Relaxed structures: Cu3Au on amorphous HfO2

The learned potential PET-MAD made the oxide and the electrode by melting and quenching. DFT then relaxed the atoms toward forces of 0.1 eV/Å.

A periodic stack of oxide and electrode (Au23Cu70Hf42O84), relaxed in r2SCAN:
219
Lattice="10.5 0 0 0 10.5 0 0 0 26.9437" pbc="T T T"
O 8.707 3.622 0.201
Hf 3.704 6.226 0.193
Hf 5.241 0.669 0.384
O 1.057 2.732 0.914
O 6.775 9.715 0.913
Hf 6.692 7.57 1.012
O 10.455 8.289 1.209
O 8.791 1.285 1.589
O 0.406 5.25 1.599
O 5.32 6.211 1.598
O 3.151 4.819 1.682
O 2.94 7.404 1.763
O 4.38 10.019 1.846
O 1.622 10.392 1.865
Hf 10.13 10.193 1.984
O 5.797 1.679 2.132
O 8.307 7.01 2.262
Hf 1.663 3.804 2.568
Hf 10.255 6.807 2.624
O 6.264 8.189 2.945
Hf 2.884 9.211 2.873
Hf 6.499 10.18 2.991
Hf 4.026 6.021 3.153
Hf 8.784 2.439 3.324
O 8.646 9.434 3.293
O 2.635 2.269 3.546
O 10.274 0.891 3.661
Hf 4.651 2.263 3.662
O 10.472 3.622 3.683
O 0.917 8.129 3.723
O 4.978 4.3 3.754
O 7.689 3.933 4.147
O 2.273 5.222 4.13
O 7.522 1.148 4.172
O 3.923 7.79 4.203
O 4.933 0.338 4.252
Hf 7.781 7.641 4.275
O 9.336 6.185 4.391
O 2.189 10.143 4.707
Hf 1.155 1.509 5.061
O 6.912 9.39 5.123
O 6.249 6.567 5.161
Hf 8.849 0.046 5.379
O 9.555 2.306 5.505
Hf 9.321 4.396 5.497
Hf 6.064 4.469 5.526
O 5.413 2.479 5.587
O 9.385 8.502 5.699
Hf 1.025 8.71 5.651
Hf 5.825 0.433 6.128
O 1.968 3.042 6.125
Hf 4.5 7.537 6.107
O 0.274 0.079 6.221
Hf 2.228 5.091 6.161
O 4.294 5.404 6.294
O 2.404 7.293 6.282
O 0.265 5.228 6.592
O 4.525 9.484 6.634
O 7.697 4.462 6.713
O 7.694 0.525 6.915
Cu 8.769 8.066 7.521
Cu 1.564 2.899 8.067
Cu 3.775 10.387 8.267
Cu 7.659 3.588 8.495
Cu 10.183 4.655 8.515
Au 6.358 7.921 8.609
Cu 7.717 0.049 8.831
Au 5.663 1.802 8.866
Au 1.307 0.478 8.953
Cu 8.175 6.117 9.019
Au 0.631 8.292 9.001
Au 3.816 3.74 9.084
Cu 9.84 2.299 9.2
Au 1.89 5.672 9.233
Au 3.599 8.01 9.347
Cu 8.619 8.349 9.852
Cu 5.424 10.028 10.009
Cu 3.432 1.321 10.233
Cu 9.71 0.106 10.37
Cu 1.362 3.163 10.413
Cu 7.731 1.979 10.494
Cu 8.793 4.276 10.464
Cu 10.19 6.322 10.636
Cu 5.981 3.847 10.683
Au 3.923 5.75 11.087
Cu 1.797 7.507 11.265
Au 5.664 7.877 11.432
Cu 3.478 9.669 11.489
Cu 1.407 0.94 11.59
Cu 7.986 6.274 11.596
Au 7.498 10.059 11.562
Cu 5.511 1.433 11.684
Cu 9.84 2.503 11.678
Cu 3.407 3.249 11.819
Cu 1.543 5.131 12.022
Cu 9.696 8.476 11.953
Cu 7.649 3.537 12.524
Cu 5.902 5.531 12.598
Cu 9.752 4.771 12.775
Au 9.729 0.415 13.041
Cu 3.393 1.092 13.054
Cu 1.287 2.954 13.075
Au 1.459 9.225 13.079
Cu 5.445 9.937 13.153
Cu 0.316 6.874 13.34
Cu 7.522 7.928 13.292
Au 5.3 3.202 13.533
Cu 3.467 5.189 13.624
Cu 7.293 1.27 13.719
Cu 7.755 5.506 14.072
Au 5.045 7.519 14.159
Cu 9.529 2.786 14.258
Cu 9.456 8.791 14.521
Cu 1.301 0.963 14.6
Cu 1.108 4.944 14.609
Cu 3.015 2.95 14.8
Cu 2.412 7.193 14.834
Au 3.477 9.612 14.934
Cu 5.131 1.048 14.999
Cu 7.04 9.642 15.08
Cu 7.323 3.301 15.206
Cu 5.496 5.287 15.225
Cu 9.123 0.634 15.539
Cu 9.382 4.856 15.688
Cu 0.107 7.002 15.824
Cu 1.037 9.297 15.761
Cu 0.84 2.925 15.933
Au 7.782 7.238 15.979
Cu 3.087 5.098 16.067
Cu 2.944 1.149 16.486
Cu 6.992 1.179 16.514
Au 5.042 3.128 16.524
Cu 5.01 7.435 16.677
Cu 9.031 2.705 16.867
Cu 7.094 4.991 17.031
Cu 9.308 9.168 16.973
Cu 0.386 0.76 17.11
Cu 0.788 4.98 17.297
Au 6.604 9.362 17.723
Au 2.508 6.95 17.804
Cu 4.765 5.293 17.917
Au 3.616 9.474 17.925
Cu 4.991 1.091 18.049
Au 2.718 3.388 18.085
Cu 1.058 9.226 18.225
Cu 8.652 0.715 18.267
Cu 6.991 2.901 18.313
Au 10.111 7.14 18.363
Cu 0.299 2.702 18.536
Au 9.009 4.608 18.639
Cu 7.431 6.896 18.687
Cu 2.102 0.942 18.802
Cu 4.941 7.489 19.039
O 5.734 2.186 19.876
O 8.447 0.528 20.249
Hf 4.281 3.502 20.332
O 7.66 7.263 20.729
O 5.763 9.629 20.674
O 0.297 5.881 20.784
Hf 1.198 4.16 20.917
O 3.008 5.062 20.889
O 4.926 7.184 20.927
Hf 6.627 0.808 21.045
Hf 10.211 0.633 21.142
O 2.93 2.493 21.333
O 10.385 2.619 21.399
O 1.645 10.495 21.554
O 5.417 4.549 21.727
Hf 9.261 6.657 21.729
O 9.944 8.991 21.843
Hf 6.338 8.245 21.938
Hf 4.036 6.125 22.312
O 7.366 2.181 22.432
O 8.709 4.759 22.394
O 5.041 1.064 22.625
Hf 3.099 0.993 22.724
Hf 1.344 8.738 22.66
O 2.289 6.981 22.77
Hf 6.9 4.035 22.917
O 7.165 10.067 22.858
O 1.061 4.154 22.99
O 9.765 0.893 23.091
O 8.002 7.62 23.322
O 3.089 9.565 23.398
Hf 9.867 3.003 23.47
O 10.416 6.906 23.47
O 5.022 7.649 23.507
Hf 8.968 9.494 23.828
O 3.466 4.946 23.926
Hf 6.522 1.189 24.232
Hf 1.453 5.732 24.305
O 0.548 9.365 24.326
O 5.553 3.09 24.373
O 2.583 1.842 24.477
O 7.072 5.303 24.463
O 8.077 2.876 24.652
O 9.945 4.698 24.809
Hf 8.78 6.505 24.966
Hf 4.055 8.732 25.022
O 8.117 0.273 25.145
Hf 3.744 3.456 25.262
O 5.196 10.43 25.329
O 0.082 2.326 25.498
O 2.569 7.275 25.58
O 9.124 8.39 25.588
O 2.106 4.556 26.006
Hf 6.917 4.169 26.116
O 0.225 6.46 26.094
Hf 0.664 8.498 26.246
O 2.429 9.792 26.165
Hf 1.72 1.176 26.454
Hf 8.824 1.597 26.492
O 6.656 1.962 26.478
O 4.931 4.614 26.462
O 5.044 7.707 26.51
Hf 0.125 4.298 26.742
O 7.641 6.128 26.694
O 10.386 0.099 26.843
O 3.626 1.905 26.846

A periodic stack of oxide and electrode (Au23Cu70Hf42O84), relaxed in r2SCAN:
219
Lattice="10.5 0 0 0 10.5 0 0 0 26.7417" pbc="T T T"
O 0.344 0.939 0.018
O 4.342 1.181 0.04
O 6.265 9.137 0.044
Hf 7.194 0.393 0.305
O 9.066 8.138 0.31
O 0.811 5.692 0.65
O 6.728 2.302 0.746
Hf 2.301 7.434 0.68
O 3.447 9.146 0.889
O 4.252 3.451 1.367
O 2.234 1.229 1.517
O 6.758 7.222 1.622
O 8.648 0.191 1.709
O 9.23 3.438 1.748
O 3.948 6.652 1.667
Hf 5.18 8.503 1.746
Hf 0.088 1.494 1.931
O 1.027 7.964 1.971
Hf 4.148 1.5 2.107
Hf 9.697 8.563 2.244
O 5.901 10.425 2.156
O 6.302 4.806 2.294
Hf 10.487 4.967 2.371
O 9.093 6.47 2.575
Hf 7.447 3.237 2.742
Hf 4.161 4.92 2.744
O 0.918 3.121 2.81
O 0.368 10.387 3.072
O 2.137 5.372 3.264
Hf 7.103 6.394 3.501
O 3.476 0.319 3.626
O 5.997 1.969 3.612
O 8.21 8.826 3.655
Hf 7.332 0.177 3.833
O 3.556 2.966 3.849
O 5.491 8.037 3.752
O 8.709 1.715 3.955
O 7.956 4.542 4.196
O 0.224 8.111 4.246
O 5.167 5.42 4.44
O 0.09 4.994 4.521
Hf 1.756 3.534 4.596
Hf 1.739 9.958 4.59
O 2.738 8.123 4.828
O 1.226 1.65 5.123
Hf 1.417 6.52 5.068
Hf 4.483 1.381 5.198
O 5.842 10.369 5.202
O 7.937 6.888 5.304
Hf 9.243 8.411 5.54
Hf 4.588 8.677 5.476
O 8.38 10.339 5.698
Hf 9.798 1.369 5.789
O 2.577 5.029 5.833
Hf 8.827 5.071 6.03
O 3.369 10.354 6.011
O 0.38 9.916 6.093
O 9.54 3.215 6.314
O 4.665 2.953 6.425
Hf 4.935 5.024 6.387
O 10.323 6.719 6.388
O 4.766 7.107 6.631
O 6.883 4.898 6.761
Cu 8.496 10.043 7.667
Cu 0.519 9.669 8.097
Cu 9.356 7.539 8.25
Cu 4.673 2.404 8.356
Cu 7.272 5.806 8.525
Cu 4.56 7.339 8.595
Au 3.109 4.777 8.719
Au 4.919 10.175 8.657
Au 6.981 8.361 8.842
Cu 2.734 0.937 8.931
Au 1.087 2.91 8.864
Cu 9.63 1.226 8.956
Au 9.63 5.133 9.118
Cu 7.249 0.661 9.373
Au 7.022 3.172 9.486
Cu 2.783 8.998 9.472
Cu 9.186 9.386 9.879
Au 0.722 7.718 10.122
Au 5.344 5.37 10.171
Cu 0.909 0.004 10.273
Cu 3.132 2.803 10.484
Cu 3.048 6.671 10.494
Cu 5.092 1.41 10.553
Cu 1.188 4.913 10.708
Au 9.548 3.006 10.853
Cu 7.242 7.055 11.047
Au 4.865 8.41 11.162
Cu 7.118 9.73 11.33
Cu 3.133 0.058 11.453
Cu 7.669 4.666 11.548
Cu 9.69 6.196 11.535
Cu 9.392 0.533 11.701
Cu 7.183 1.669 11.733
Cu 5.554 3.452 11.979
Au 1.195 1.775 12.147
Au 3.238 4.711 12.264
Au 9.081 8.59 12.422
Cu 1.178 9.25 12.396
Cu 1.68 6.762 12.528
Cu 5.395 0.156 12.688
Cu 5.661 5.943 12.692
Cu 3.782 2.029 12.771
Cu 8.777 2.505 13.245
Au 0.101 4.343 13.185
Cu 8.004 6.387 13.306
Cu 6.169 8.31 13.494
Cu 3.765 9.054 13.478
Cu 7.951 0.145 13.819
Cu 7.228 4.214 13.932
Cu 10.281 6.933 14.009
Cu 2.068 0.277 14.106
Cu 6.258 2.005 14.1
Cu 2.075 2.994 14.317
Cu 3.915 6.741 14.306
Cu 10.409 1.419 14.585
Au 4.643 4.094 14.583
Cu 1.818 8.249 14.647
Cu 10.217 9.505 14.62
Cu 8.13 8.219 15.004
Cu 4.017 1.573 15.139
Au 1.773 5.576 15.126
Cu 6.373 6.276 15.105
Cu 5.769 10.242 15.116
Cu 8.26 2.269 15.577
Au 8.833 5.481 15.748
Cu 0.154 3.484 15.908
Cu 3.422 9.851 15.906
Cu 5.085 8.103 15.98
Cu 1.763 1.48 16.27
Cu 6.679 3.966 16.283
Cu 10.447 7.524 16.291
Cu 7.859 10.353 16.322
Cu 2.91 3.633 16.548
Cu 4.557 5.719 16.646
Cu 6.044 1.653 16.652
Cu 1.07 9.65 16.721
Cu 2.761 7.511 16.765
Cu 7.139 7.979 17.217
Au 9.903 1.31 17.331
Cu 0.481 5.363 17.41
Cu 3.754 1.337 17.624
Cu 5.642 9.935 17.714
Cu 8.849 3.755 17.846
Au 9.3 9.15 18.085
Cu 1.228 3.12 18.197
Au 4.958 3.521 18.161
Au 6.795 5.624 18.233
Cu 9.126 6.599 18.217
Cu 4.808 7.483 18.422
Au 3.08 9.529 18.445
Au 2.78 5.496 18.468
Cu 0.998 7.662 18.5
Cu 0.77 10.389 19.077
O 6.503 10.317 19.714
O 8.465 2.965 19.807
O 1.515 2.823 20.111
Hf 7.058 1.569 20.432
O 4.99 2.173 20.442
O 4.625 7.768 20.427
Hf 2.968 1.434 20.571
Hf 7.958 4.911 20.793
O 0.87 0.533 20.945
O 5.025 4.842 20.92
Hf 10.291 2.52 21.046
O 9.979 4.663 21.021
O 1.997 6.01 21.047
O 7.151 6.698 21.053
Hf 5.307 9.489 21.129
O 3.588 10.262 21.401
Hf 3.855 6.294 21.538
O 8.799 1.047 21.628
O 9.51 7.788 21.643
O 7.136 3.504 21.998
Hf 0.336 6.241 22.084
Hf 10.373 9.634 22.066
O 6.213 0.869 22.178
Hf 5.041 3.33 22.19
O 1.376 8.296 22.344
O 3.208 2.357 22.374
Hf 7.734 7.438 22.752
O 0.473 2.513 22.943
O 8.678 5.572 22.947
O 6.04 8.748 22.886
O 3.704 4.712 23.074
O 8.597 9.491 23.245
O 3.78 7.304 23.408
Hf 7.644 0.818 23.556
O 1.114 5.16 23.599
O 6.191 5.861 23.598
Hf 2.197 3.37 23.858
O 0.385 10.2 23.982
O 8.551 2.525 24.242
O 5.804 3.055 24.211
Hf 7.49 4.373 24.198
Hf 2.097 8.267 24.214
O 0.011 7.343 24.367
Hf 4.408 5.743 24.752
Hf 5.411 9.032 24.828
O 2.079 1.608 24.947
Hf 10.418 1.69 24.898
O 7.69 7.915 24.887
O 3.505 9.614 24.866
O 6.272 0.361 24.971
Hf 9.562 8.938 25.258
O 0.475 3.551 25.429
O 8.722 0.325 25.544
O 3.518 3.998 25.469
Hf 0.224 5.507 25.472
O 2.453 6.616 25.497
O 8.68 5.405 25.685
O 5.239 7.241 25.846
O 6.168 4.87 25.991
O 1.267 8.935 26.096
Hf 5.129 3.019 26.229
Hf 2.414 0.274 26.439
Hf 7.226 6.753 26.467

A periodic stack of oxide and electrode (Au23Cu70Hf42O84), relaxed in r2SCAN:
219
Lattice="10.5 0 0 0 10.5 0 0 0 26.5846" pbc="T T T"
Hf 3.47 6.902 0.015
Hf 3.116 10.03 0.026
O 1.382 0.595 0.066
O 6.279 0.766 0.433
Hf 1.308 4.304 0.367
O 9.842 5.632 0.818
Hf 6.698 9.356 0.811
Hf 0.385 7.478 0.962
O 7.219 5.258 1.152
O 1.959 6.101 1.278
Hf 10.338 1.044 1.374
O 8.183 2.347 1.361
O 0.021 3.162 1.355
O 7.95 7.729 1.417
O 2.919 8.527 1.4
O 4.657 6.155 1.517
O 10.325 9.364 1.451
O 5.063 2.703 1.636
O 3.73 0.362 1.75
O 2.671 3.699 1.845
Hf 8.848 4.254 2.015
O 5.532 8.53 2.258
Hf 6.566 1.535 2.513
O 7.489 10.216 2.507
O 1.416 1.218 2.608
Hf 6.413 6.675 2.57
Hf 3.311 2.024 2.945
Hf 3.275 5.452 3.024
O 0.019 7.348 2.969
Hf 3.801 9.195 3.11
Hf 9.21 9.041 3.167
O 9.666 0.585 3.297
O 9.838 4.709 3.618
O 7.361 5.163 3.63
O 2.808 7.452 3.566
O 5.06 0.989 3.796
O 7.882 7.731 4.034
O 7.207 2.68 4.066
O 4.176 3.673 4.107
O 4.996 6.166 4.061
O 2.843 0.039 4.422
Hf 0.812 0.701 4.54
O 1.87 5.234 4.498
O 1.876 2.596 4.664
O 0.2 9.195 4.726
Hf 1.235 7.357 4.802
O 4.841 8.8 4.945
Hf 5.942 4.409 5.014
Hf 8.433 6.134 5.124
Hf 0.222 4.004 5.259
O 10.017 2.012 5.503
Hf 4.813 0.216 5.696
O 6.786 0.544 5.895
Hf 7.982 2.202 5.925
O 8.743 4.193 5.897
O 10.332 6.285 5.866
Hf 3.112 3.538 6.047
O 6.681 6.164 6.04
Hf 4.669 7.135 6.127
O 2.667 7.404 6.229
O 4.332 5.077 6.294
O 6.374 3.264 6.547
O 3.954 1.843 6.581
O 1.397 3.961 6.985
Au 1.588 0.141 7.597
Cu 6.816 0.09 7.789
Cu 0.036 6.638 7.841
Cu 0.414 2.514 8.136
Cu 2.266 7.834 8.133
Au 4.473 9.328 8.164
Cu 6.519 3.205 8.473
Cu 4.217 1.52 8.568
Au 8.948 4.543 8.638
Cu 6.534 7.95 8.674
Cu 8.595 1.87 8.772
Cu 1.224 4.769 8.91
Cu 0.245 8.844 8.924
Au 4.368 6.449 9.056
Cu 8.772 7.183 9.37
Au 8.432 9.771 9.518
Cu 6.661 5.509 9.611
Cu 0.163 0.819 9.753
Cu 4.526 3.763 9.77
Cu 6.406 1.158 9.905
Cu 2.672 10.408 9.884
Cu 2.175 2.512 10.163
Cu 0.594 6.806 10.273
Cu 10.29 3.328 10.475
Cu 2.819 7.96 10.561
Cu 6.829 3.411 10.9
Au 5.211 9.426 10.868
Cu 4.258 1.506 10.991
Au 2.665 5.176 10.966
Cu 7.012 7.517 11.028
Cu 8.493 1.45 11.146
Cu 8.672 5.402 11.063
Au 0.628 9.374 11.461
Cu 4.645 3.783 12.185
Cu 6.464 5.46 12.203
Cu 9.377 7.508 12.19
Au 7.853 9.694 12.235
Cu 3.148 9.984 12.238
Au 0.256 1.548 12.266
Cu 0.273 5.212 12.279
Cu 8.805 3.433 12.497
Cu 4.658 7.318 12.509
Au 6.265 1.534 12.645
Cu 2.699 2.185 12.714
Au 1.848 7.333 12.921
Cu 7.022 7.473 13.48
Cu 5.471 9.501 13.461
Cu 8.646 5.551 13.602
Au 2.535 4.593 13.688
Cu 9.902 9.714 13.787
Cu 1.617 0.195 13.944
Cu 6.824 3.782 13.961
Cu 0.213 3.434 14.13
Cu 4.985 5.494 14.236
Cu 4.058 0.756 14.264
Cu 3.293 8.913 14.439
Au 8.959 1.632 14.51
Cu 4.504 3.05 14.478
Cu 9.103 7.618 14.844
Au 0.402 5.832 15.041
Au 7.523 9.609 15.049
Cu 5.231 7.71 15.159
Cu 2.155 2.344 15.254
Cu 2.905 6.648 15.311
Cu 1.067 8.646 15.391
Au 6.382 1.586 15.499
Cu 7.044 5.958 15.479
Cu 8.645 4.11 15.628
Cu 0.246 0.458 16.008
Cu 3.42 4.418 16.121
Cu 2.644 0.077 16.152
Cu 5.032 9.85 16.2
Cu 5.823 4.039 16.375
Cu 4.233 2.067 16.84
Cu 10.208 2.731 16.786
Cu 9.14 6.229 16.907
Cu 3.151 8.347 16.939
Cu 8.478 0.705 16.979
Cu 4.855 6.235 17.029
Au 7.025 7.89 17.216
Au 9.573 8.886 17.174
Cu 1.012 7.151 17.309
Au 1.399 4.62 17.672
Au 1.892 1.886 17.847
Au 7.626 2.929 17.872
Cu 7.082 5.473 18.125
Cu 1.336 9.703 18.082
Cu 3.709 0.032 18.325
Au 6.179 0.533 18.259
Cu 4.028 4.169 18.359
Cu 9.507 4.471 18.507
Cu 4.95 8.47 18.497
Cu 2.987 6.481 18.652
O 4.709 3.676 20.127
O 4.17 7.423 20.082
O 1.137 9.904 20.059
O 6.846 6.013 20.243
O 1.388 6.528 20.186
O 1.651 2.726 20.387
Hf 5.316 1.866 20.507
O 9.799 4.524 20.516
O 7.333 2.39 20.627
O 9.242 8.191 20.809
Hf 1.281 4.619 20.854
O 6.38 9.29 20.912
Hf 7.883 4.386 20.987
Hf 4.768 5.612 20.973
Hf 0.695 8.154 20.955
Hf 1.406 1.028 21.231
O 3.739 0.614 21.266
Hf 7.478 7.696 21.405
Hf 4.44 9.024 21.358
O 10.003 1.052 21.913
O 3.101 5.101 22.02
O 2.411 8.774 22.097
O 6.041 4.535 22.197
Hf 8.067 1.407 22.274
O 5.345 7.216 22.304
O 5.822 1.532 22.476
O 8.327 5.808 22.556
O 8.292 3.215 22.914
O 0.798 4.491 22.875
O 0.368 7.394 22.944
O 2.092 1.635 23.065
O 7.563 8.376 23.311
O 4.841 9.617 23.354
Hf 4.071 1.118 23.536
Hf 10.06 5.754 23.831
Hf 6.937 4.459 23.938
Hf 2.679 4.636 24.031
Hf 1.816 8.402 24.01
O 7.864 0.576 24.122
O 4.168 3.244 24.053
Hf 5.572 7.942 24.233
O 0.137 9.827 24.201
O 3.445 6.953 24.401
O 2.623 10.2 24.533
Hf 8.778 9.249 24.704
Hf 0.97 1.21 24.785
O 6.245 6.043 24.979
O 8.648 4.928 25.055
O 1.112 5.566 25.197
O 1.774 3.071 25.372
O 6.483 3.115 25.456
O 9.607 7.467 25.504
O 4.133 1.231 25.644
O 9.802 1.837 25.719
O 7.09 8.285 25.674
Hf 7.83 1.587 25.942
O 3.527 4.825 26.036
O 1.757 8.161 26.038
O 4.673 8.608 26.091
Hf 4.615 3.056 26.255
Hf 7.954 6.433 26.278
O 8.524 10.212 26.489

A periodic stack of oxide and electrode (Au23Cu70Hf42O84), relaxed in r2SCAN:
219
Lattice="10.5 0 0 0 10.5 0 0 0 26.6219" pbc="T T T"
O 10.013 0.418 0.053
O 5.176 0.775 0.107
Hf 3.567 2.311 0.344
Hf 3.663 7.372 0.266
Hf 7.619 7.452 0.398
O 1.622 1.668 0.689
O 7.575 0.02 0.812
O 9.424 6.234 0.836
O 9.325 3.065 0.99
O 3.323 9.31 1.032
O 5.668 8.057 1.094
O 1.834 6.78 1.197
O 4.434 5.747 1.292
Hf 7.341 2.051 1.44
O 7.045 5.597 1.441
O 5.404 3.146 1.51
Hf 5.293 10.039 1.635
O 0.982 9.726 1.827
Hf 9.441 9.765 1.847
O 2.896 3.717 2.002
Hf 9.022 4.763 2.103
O 3.686 1.191 2.205
O 8.103 8.23 2.297
Hf 2.301 5.559 2.689
O 8.948 0.894 2.838
O 6.19 0.975 2.885
O 7.754 3.342 2.916
O 0.36 4.525 3.003
Hf 5.786 5.953 3.032
Hf 2.401 10.388 3.104
Hf 4.234 2.904 3.349
O 3.876 6.559 3.544
O 4.489 9.628 3.529
O 8.044 5.732 3.78
O 9.894 9.089 3.925
O 1.354 1.36 3.954
O 5.617 4.277 4.145
O 6.104 7.462 4.33
Hf 8.127 7.849 4.282
Hf 0.798 3.181 4.447
O 1.493 6.558 4.447
O 2.715 4.102 4.518
O 2.301 9.094 4.711
Hf 8.97 0.627 4.822
Hf 5.71 0.389 4.899
O 4.226 1.678 4.881
O 9.432 2.697 4.941
Hf 7.531 3.678 4.91
O 7.506 9.718 4.874
Hf 4.191 8.107 4.971
O 7.167 1.748 5.413
Hf 0.573 8.504 5.615
O 9.35 7.307 5.794
Hf 2.307 5.599 5.946
O 0.639 4.352 6.204
O 5.024 9.46 6.158
O 10.245 10.275 6.151
O 8.023 4.858 6.421
O 3.909 6.693 6.375
Hf 9.747 5.67 6.949
O 1.071 6.909 6.968
Cu 10.333 0.006 8.055
Cu 5.015 9.224 8.136
Cu 4.711 6.509 8.17
Au 2.349 9.813 8.222
Cu 3.222 1.786 8.286
Cu 7.063 5.437 8.421
Au 4.852 3.873 8.589
Au 5.66 1.155 8.722
Cu 1.744 7.443 8.884
Au 7.878 9.891 8.876
Cu 7.277 2.982 9.168
Au 9.107 7.335 9.168
Au 9.314 4.394 9.317
Cu 6.526 7.666 9.44
Cu 9.331 1.682 9.606
Cu 1.27 1.225 9.751
Cu 3.098 5.573 9.884
Cu 4.01 7.913 10.08
Cu 0.664 5.769 10.234
Cu 3.556 0.313 10.251
Au 0.276 9.36 10.303
Cu 5.527 5.679 10.399
Au 3.033 2.973 10.601
Cu 5.723 9.67 10.587
Cu 0.464 3.259 10.912
Cu 5.697 3.279 11.064
Cu 7.91 6.011 11.083
Au 7.353 0.998 11.305
Cu 1.984 7.457 11.447
Cu 8.187 9.03 11.384
Au 8.281 3.49 11.729
Cu 9.989 7.394 11.726
Au 10.182 0.988 12.043
Cu 2.038 4.947 12.026
Cu 4.878 1.14 12.129
Au 6.174 7.622 12.24
Cu 4.015 6.24 12.271
Cu 10.133 5.06 12.413
Au 3.815 9.277 12.364
Cu 2.376 1.116 12.476
Cu 6.214 5.03 12.809
Cu 4.113 3.391 12.909
Cu 1.206 9.351 12.881
Cu 1.008 3.136 13.298
Cu 6.544 2.584 13.366
Cu 8.421 6.436 13.421
Cu 6.814 10.149 13.512
Au 9.31 9.093 13.745
Cu 0.527 6.918 13.797
Cu 9.143 2.601 13.978
Cu 2.78 7.662 14.081
Au 2.85 5.039 14.439
Cu 5.023 6.485 14.608
Au 0.642 0.952 14.704
Au 4.941 1.115 14.742
Cu 7.805 4.453 14.745
Cu 2.774 2.436 14.798
Cu 10.337 4.732 14.866
Cu 4.85 9.018 14.915
Cu 2.764 10.113 14.87
Au 7.128 7.984 15.001
Cu 5.297 4.008 15.051
Cu 8.7 0.568 15.313
Cu 0.715 8.821 15.551
Cu 7.065 2.271 15.732
Cu 9.335 6.791 15.722
Cu 1.318 6.311 16.015
Cu 9.44 2.974 16.339
Cu 6.774 5.883 16.385
Cu 6.602 10.3 16.357
Au 3.118 7.93 16.646
Cu 4.234 2.521 16.834
Cu 2.215 1.229 16.895
Cu 4.302 5.569 16.942
Au 2.028 3.862 16.953
Au 8.851 9.09 17.047
Cu 4.231 10.286 17.103
Cu 10.493 0.551 17.179
Cu 6.169 3.795 17.378
Cu 10.312 5.064 17.456
Au 5.762 8.064 17.56
Cu 0.329 7.621 17.736
Cu 8.32 1.391 17.75
Cu 5.941 1.463 18.109
Cu 1.889 9.658 18.053
Cu 2.157 6.065 18.345
Au 8.483 6.564 18.318
Cu 0.086 2.697 18.414
Cu 8.368 3.898 18.496
Cu 4.119 3.938 18.794
Cu 6.084 5.712 18.754
Cu 7.134 9.91 18.79
Cu 3.575 1.288 18.919
O 0.954 9.181 19.779
O 1.177 2.72 20.092
Hf 1.115 0.651 20.279
O 2.093 6.15 20.367
Hf 7.792 1.752 20.473
O 7.883 3.724 20.493
Hf 0.433 7.419 20.643
O 4.294 8.453 20.621
O 5.75 1.565 20.702
O 6.069 5.941 20.689
O 3.686 4.294 20.793
O 6.968 9.882 20.787
O 3.211 0.903 20.922
O 9.615 0.911 20.864
Hf 4.172 6.521 20.89
O 8.935 7.639 21.057
Hf 1.566 4.223 21.34
O 10.229 5.446 21.415
Hf 8.002 5.577 21.355
Hf 4.89 10.131 21.457
Hf 4.659 2.833 21.817
Hf 7.867 8.853 22.239
O 1.055 0.371 22.265
O 1.222 7.995 22.292
O 7.906 1.845 22.508
O 0.256 3.166 22.709
O 7.234 6.992 22.803
O 2.901 3.018 22.915
O 4.133 6.743 22.905
Hf 9.897 1.352 22.965
O 4.72 1.138 23.143
O 5.715 3.792 23.109
O 5.922 9.199 23.075
O 8.278 4.539 23.196
O 1.773 5.312 23.15
O 3.341 9.624 23.165
Hf 2.542 1.017 23.416
O 8.995 9.927 23.527
Hf 10.186 5.028 23.626
Hf 2.473 7.839 23.737
Hf 7.241 2.871 24.153
O 10.096 6.89 24.291
Hf 5.869 7.225 24.26
Hf 3.16 4.594 24.53
O 0.891 1.109 24.658
O 6.834 0.891 24.762
O 9.114 2.064 24.802
Hf 5.096 10.349 24.764
O 4.314 8.392 25.179
O 4.666 5.858 25.31
O 3.21 0.649 25.381
O 2.329 6.368 25.374
O 1.443 8.63 25.407
O 6.95 8.745 25.382
Hf 8.413 10.297 25.473
O 4.587 3.376 25.555
O 10.46 4.636 25.562
O 7.043 6.136 25.577
O 2.146 3.435 25.734
Hf 0.179 2.629 26.137
Hf 0.317 6.85 26.093
O 7.158 3.234 26.207
O 9.327 8.541 26.536
Hf 1.539 10.321 26.473
Hf 5.8 4.696 26.6
